Relaxed structures: P63mc Ru7B3(0001) on P63/mmc Ti(0001)

1 cell of Ru7B3(0001) on 7 of Ti(0001), with [1-210] along [5-4-10]; the film is strained by +4.0% and +4.0% in the plane and −3.0% along its normal. The learned potential PET-MAD placed the film on the substrate, for up to three pairs of terminations. DFT then relaxed up to 6 Å on each side of the interface, with the rest of the substrate held and the rest of the film rigid, and the same atoms of each slab alone.

The interface (15 B, 35 Ru and 35 Ti atoms), relaxed in r2SCAN+rVV10:
85
Lattice="-1.465 7.6124 0 -5.86 -5.0749 0 0 0 34.56" pbc="T T F"
Ti -5.869 -1.69 6.909
Ti -2.939 -1.69 6.909
Ti -4.404 0.847 6.909
Ti -1.474 0.847 6.909
Ti -5.869 3.385 6.909
Ti -2.939 3.385 6.909
Ti -1.474 5.922 6.909
Ti -5.86 -3.384 9.08
Ti -4.395 -0.847 9.08
Ti -1.465 -0.847 9.08
Ti -5.86 1.691 9.08
Ti -2.93 1.691 9.08
Ti -4.395 4.228 9.08
Ti -1.465 4.228 9.08
Ti -5.86 -1.692 11.439
Ti -2.93 -1.692 11.439
Ti -4.395 0.846 11.439
Ti -1.465 0.846 11.439
Ti -5.86 3.383 11.439
Ti -2.93 3.383 11.439
Ti -1.465 5.921 11.439
Ti -5.875 -3.288 13.662
Ti -4.406 -0.913 13.724
Ti -1.401 -0.823 13.723
Ti -5.936 1.63 13.66
Ti -2.979 1.733 13.723
Ti -4.305 4.191 13.659
Ti -1.465 4.227 14.024
Ti -5.858 3.378 15.757
Ti -2.811 -1.675 15.887
Ti -4.429 0.729 15.887
Ti -1.539 0.929 15.888
Ti -5.865 -1.771 16.515
Ti -2.985 3.421 16.513
Ti -1.394 5.943 16.514
Ru -2.927 -0.005 17.745
Ru -5.955 -4.416 17.804
Ru -3.765 -2.791 17.803
Ru -4.919 2.114 17.803
Ru -5.691 -0.446 18.581
Ru -1.926 2.609 18.582
Ru -2.628 5.435 18.583
B -3.865 3.609 18.95
B -5.585 -2.627 18.952
B -6.651 1.539 18.951
Ru -3.507 -1.56 20.075
Ru -1.29 0.269 20.075
Ru -3.984 1.272 20.076
Ru -5.856 3.376 20.131
Ru -6.171 -2.124 20.903
Ru -6.796 0.783 20.906
Ru -3.137 3.86 20.902
B -4.862 -0.326 21.183
B -2.235 1.83 21.183
B -3.149 6.09 21.183
Ru -3.837 -2.611 22.342
Ru -0.216 0.508 22.341
Ru -4.726 2.084 22.342
Ru -2.926 -0.003 22.352
Ru -5.712 -0.547 23.132
Ru -2.002 2.676 23.133
Ru -2.53 5.462 23.131
B -5.664 -2.763 23.459
B -6.496 1.542 23.459
B -3.948 3.742 23.459
Ru -3.492 -1.644 24.614
Ru -1.224 0.322 24.614
Ru -4.061 1.303 24.614
Ru -5.859 3.376 24.653
Ru -6.218 -2.125 25.419
Ru -6.77 0.736 25.417
Ru -3.113 3.906 25.419
B -4.832 -0.374 25.639
B -2.289 1.831 25.636
B -3.12 6.14 25.642
Ru -2.925 -0.003 26.831
Ru -3.813 -2.57 26.984
Ru -0.256 0.509 26.983
Ru -4.703 2.046 26.983
Ru -5.662 -0.532 27.494
Ru -2.01 2.626 27.495
Ru -2.562 5.497 27.496
B -5.751 -2.659 27.659
B -6.536 1.411 27.66
B -3.81 3.772 27.66

The strained slab of P63mc Ru7B3(0001) alone (15 B and 35 Ru atoms), relaxed in r2SCAN+rVV10:
50
Lattice="-1.465 7.6124 0 -5.86 -5.0749 0 0 0 23.04" pbc="T T F"
Ru -3.86 -2.715 6.62
Ru -0.114 0.53 6.619
Ru -4.796 2.152 6.619
Ru -2.924 -0.012 7.009
B -5.76 -2.658 7.517
B -6.539 1.395 7.518
B -3.797 3.768 7.517
Ru -5.544 -0.515 7.647
Ru -2.05 2.511 7.648
Ru -2.642 5.585 7.648
Ru -5.853 3.371 8.709
Ru -3.519 -1.729 8.852
Ru -1.137 0.334 8.851
Ru -4.114 1.364 8.851
Ru -6.198 -2.151 9.706
Ru -6.757 0.763 9.707
Ru -3.142 3.895 9.706
B -4.848 -0.381 9.889
B -2.282 1.841 9.89
B -3.105 6.121 9.888
Ru -2.924 -0.011 11.045
Ru -3.84 -2.658 11.129
Ru -0.175 0.522 11.128
Ru -4.757 2.106 11.129
Ru -5.709 -0.551 11.9
Ru -1.999 2.673 11.901
Ru -2.527 5.458 11.899
B -5.661 -2.767 12.227
B -6.493 1.538 12.227
B -3.944 3.738 12.226
Ru -3.489 -1.647 13.381
Ru -1.22 0.318 13.382
Ru -4.058 1.299 13.382
Ru -5.856 3.372 13.421
Ru -6.215 -2.129 14.186
Ru -6.767 0.732 14.184
Ru -3.11 3.902 14.187
B -4.829 -0.378 14.406
B -2.286 1.827 14.404
B -3.117 6.136 14.41
Ru -2.922 -0.007 15.598
Ru -3.81 -2.574 15.752
Ru -0.253 0.505 15.751
Ru -4.7 2.042 15.751
Ru -5.659 -0.536 16.262
Ru -2.007 2.622 16.263
Ru -2.559 5.493 16.264
B -5.748 -2.663 16.427
B -6.533 1.407 16.427
B -3.807 3.768 16.427

The interface (15 B, 35 Ru and 35 Ti atoms), relaxed in r2SCAN+rVV10:
85
Lattice="-1.465 7.6124 0 -5.86 -5.0749 0 0 0 34.56" pbc="T T F"
Ti -5.869 -1.69 6.872
Ti -2.939 -1.69 6.872
Ti -4.404 0.847 6.872
Ti -1.474 0.847 6.872
Ti -5.869 3.385 6.872
Ti -2.939 3.385 6.872
Ti -1.474 5.922 6.872
Ti -5.86 -3.384 9.043
Ti -4.395 -0.847 9.043
Ti -1.465 -0.847 9.043
Ti -5.86 1.691 9.043
Ti -2.93 1.691 9.043
Ti -4.395 4.228 9.043
Ti -1.465 4.228 9.043
Ti -5.86 -1.692 11.403
Ti -2.93 -1.692 11.403
Ti -4.395 0.846 11.403
Ti -1.465 0.846 11.403
Ti -5.86 3.383 11.403
Ti -2.93 3.383 11.403
Ti -1.465 5.921 11.403
Ti -5.859 -3.383 13.526
Ti -1.41 -0.916 13.656
Ti -1.551 4.218 13.655
Ti -4.36 4.31 13.656
Ti -4.264 -0.783 13.772
Ti -5.868 1.55 13.77
Ti -3.046 1.772 13.771
Ti -6.015 -1.744 15.749
Ti -5.822 3.547 15.75
Ti -1.338 0.731 15.75
Ti -2.846 -1.627 16.234
Ti -3.024 3.416 16.232
Ti -1.442 5.817 16.232
Ti -4.39 0.844 16.494
B -1.26 -0.603 17.724
B -1.347 3.932 17.722
B -4.702 4.277 17.724
Ru -4.969 -2.072 17.79
Ru -1.576 1.8 17.791
Ru -6.624 2.801 17.791
Ru -3.168 -0.203 18.587
Ru -5.905 0.307 18.587
Ru -4.095 2.424 18.587
Ru -2.923 5.072 18.682
Ru -4.121 -3.325 19.865
B -4.717 -1.095 19.937
Ru -0.808 0.156 19.864
B -2.548 1.528 19.936
B -5.905 2.094 19.936
Ru -0.914 3.158 19.865
Ru -2.708 -1.326 20.975
Ru -4.389 0.844 21.006
Ru -3.35 3.384 20.974
Ru -1.25 5.545 20.974
Ru -5.217 -1.841 21.974
Ru -1.657 1.464 21.973
Ru -6.298 2.896 21.972
B -0.985 -0.663 22.128
B -1.533 3.719 22.129
B -4.79 4.541 22.127
Ru -3.321 -0.399 23.304
Ru -6.002 0.529 23.307
Ru -3.855 2.393 23.304
Ru -2.925 5.07 23.276
Ru -4.211 -3.074 24.1
Ru -0.544 0.103 24.099
Ru -1.091 2.951 24.102
B -5.039 -1.034 24.448
B -2.443 1.216 24.443
B -5.69 2.341 24.446
Ru -4.392 0.844 25.506
Ru -2.459 -1.384 25.571
Ru -3.432 3.613 25.58
Ru -1.423 5.357 25.576
Ru -5.311 -1.811 26.385
Ru -1.643 1.371 26.383
Ru -6.223 2.955 26.388
B -3.457 -2.925 26.927
B -0.797 -0.624 26.93
B -1.596 3.534 26.932
Ru -3.411 -0.302 27.625
Ru -5.861 0.553 27.63
Ru -3.904 2.238 27.634
Ru -2.933 5.072 27.69

The strained slab of P63mc Ru7B3(0001) alone (15 B and 35 Ru atoms), relaxed in r2SCAN+rVV10:
50
Lattice="-1.465 7.6124 0 -5.86 -5.0749 0 0 0 23.04" pbc="T T F"
Ru -5.336 -1.896 6.616
Ru -1.544 1.389 6.617
Ru -6.284 3.03 6.617
B -3.391 -2.913 6.653
B -0.815 -0.683 6.652
B -1.635 3.585 6.653
Ru -3.099 -0.644 7.307
Ru -6.321 0.47 7.307
Ru -3.743 2.704 7.307
Ru -2.924 5.072 7.626
B -5.009 -0.949 8.523
B -2.524 1.201 8.524
B -5.631 2.277 8.524
Ru -4.191 -3.067 8.646
Ru -0.548 0.087 8.645
Ru -1.1 2.968 8.646
Ru -4.388 0.845 9.62
Ru -2.635 -1.183 9.759
Ru -3.51 3.376 9.758
Ru -1.159 5.411 9.76
Ru -5.282 -1.738 10.676
Ru -1.711 1.358 10.676
Ru -6.173 2.902 10.675
B -1.661 3.614 10.868
B -4.815 4.706 10.867
B -2.293 6.891 10.866
Ru -2.923 5.069 12.027
Ru -3.318 -0.399 12.055
Ru -5.999 0.528 12.058
Ru -3.852 2.393 12.055
Ru -4.209 -3.075 12.85
Ru -0.542 0.102 12.85
Ru -1.088 2.951 12.852
B -5.036 -1.035 13.199
B -2.441 1.215 13.194
B -5.688 2.34 13.197
Ru -2.456 -1.384 14.322
Ru -4.39 0.844 14.257
Ru -3.429 3.612 14.331
Ru -1.421 5.357 14.327
Ru -5.309 -1.812 15.135
Ru -1.64 1.371 15.134
Ru -6.22 2.955 15.139
B -3.454 -2.926 15.678
B -0.794 -0.625 15.681
B -1.594 3.533 15.683
Ru -3.409 -0.302 16.376
Ru -5.859 0.552 16.381
Ru -3.902 2.237 16.385
Ru -2.93 5.071 16.441
